SrCaNb2B8 (Immm)

SrCaNb2B8 was modelled from CaNbB4 (P6/mmm; itself a constructed crystal) by replacing 50% of the Ca by Ba in an ordered pattern, then replacing Ba by Sr.

The DFT code relaxed the cell in r2SCAN, with the DFT code's soft PAW datasets, plane waves to 500 eV, Gaussian smearing of 0.1 eV. A copy was also relaxed with PBEsol, the machine-learned potential PET-OMat-S and the hybrid HSEsol.

Computing times, on virtual CPUs of a shared AMD EPYC server
Method | k-points | One run
r2SCAN | 10×10×10 | 1.8 min on 1 CPU
PBEsol | 10×10×10 | 68 s on 1 CPU
r2SCAN+SOC | 10×10×10 | 1.8 min on 2 CPUs
HSE06 | 10×10×10 | 45 s on 16 CPUs
HSEsol | 10×10×10 | 57 s on 16 CPUs
PET-OMat-S | n/a | under 1 s on 1 CPU
One run is the wall time to compute the 12-atom cell from scratch, at fixed geometry with those k-points, plus any analysis of its bands, orbitals and charges, which differs between methods.

HSEsol tends to make a metal's bands too wide and its moments too large, so a GGA is often nearer to measurement. HSEsol is HSE06's screened hybrid on PBEsol in place of PBE. The density of states is a broadened average over interpolated bands, and can be 20% or more from the value at the Fermi level itself.

Orthorhombic, Immm (No. 71), with a = 3.122 Å, b = 5.408 Å, c = 15.412 Å
B 8l (0, 0.331, 0.3579), 8l (0, 0.335, 0.1413)
Sr 2a (0, 0, 0)
Ca 2c (0, 0, 1/2)
Nb 4i (0, 0, 0.2493)

At 0 K, r2SCAN finds no imaginary vibration at the zone centre.

Property | Method and value
Formation energy (eV/atom) | r2SCAN gives −0.503, PBEsol gives −0.512, PET-OMat-S gives −0.436
Volume per atom (Å³) | r2SCAN gives 10.84, PBEsol gives 10.63, PET-OMat-S gives 10.93, HSEsol gives 10.57
Bulk modulus (GPa) | PBEsol gives 187, PET-OMat-S gives 180
Density of states within 0.4 eV of E_F (states/eV per atom) | r2SCAN gives 0.27, PBEsol gives 0.28, HSEsol gives 0.24
Shear modulus (GPa) | PBEsol gives 179, PET-OMat-S gives 163
Debye temperature from elasticity (K) | PBEsol gives 872, PET-OMat-S gives 836
Highest phonon at Γ (cm⁻¹) | r2SCAN gives 778, PBEsol gives 794, PET-OMat-S gives 757

It has no band gap in r2SCAN, and the states at the Fermi level are mainly B p and Nb d. It has none in HSE06 or HSEsol either.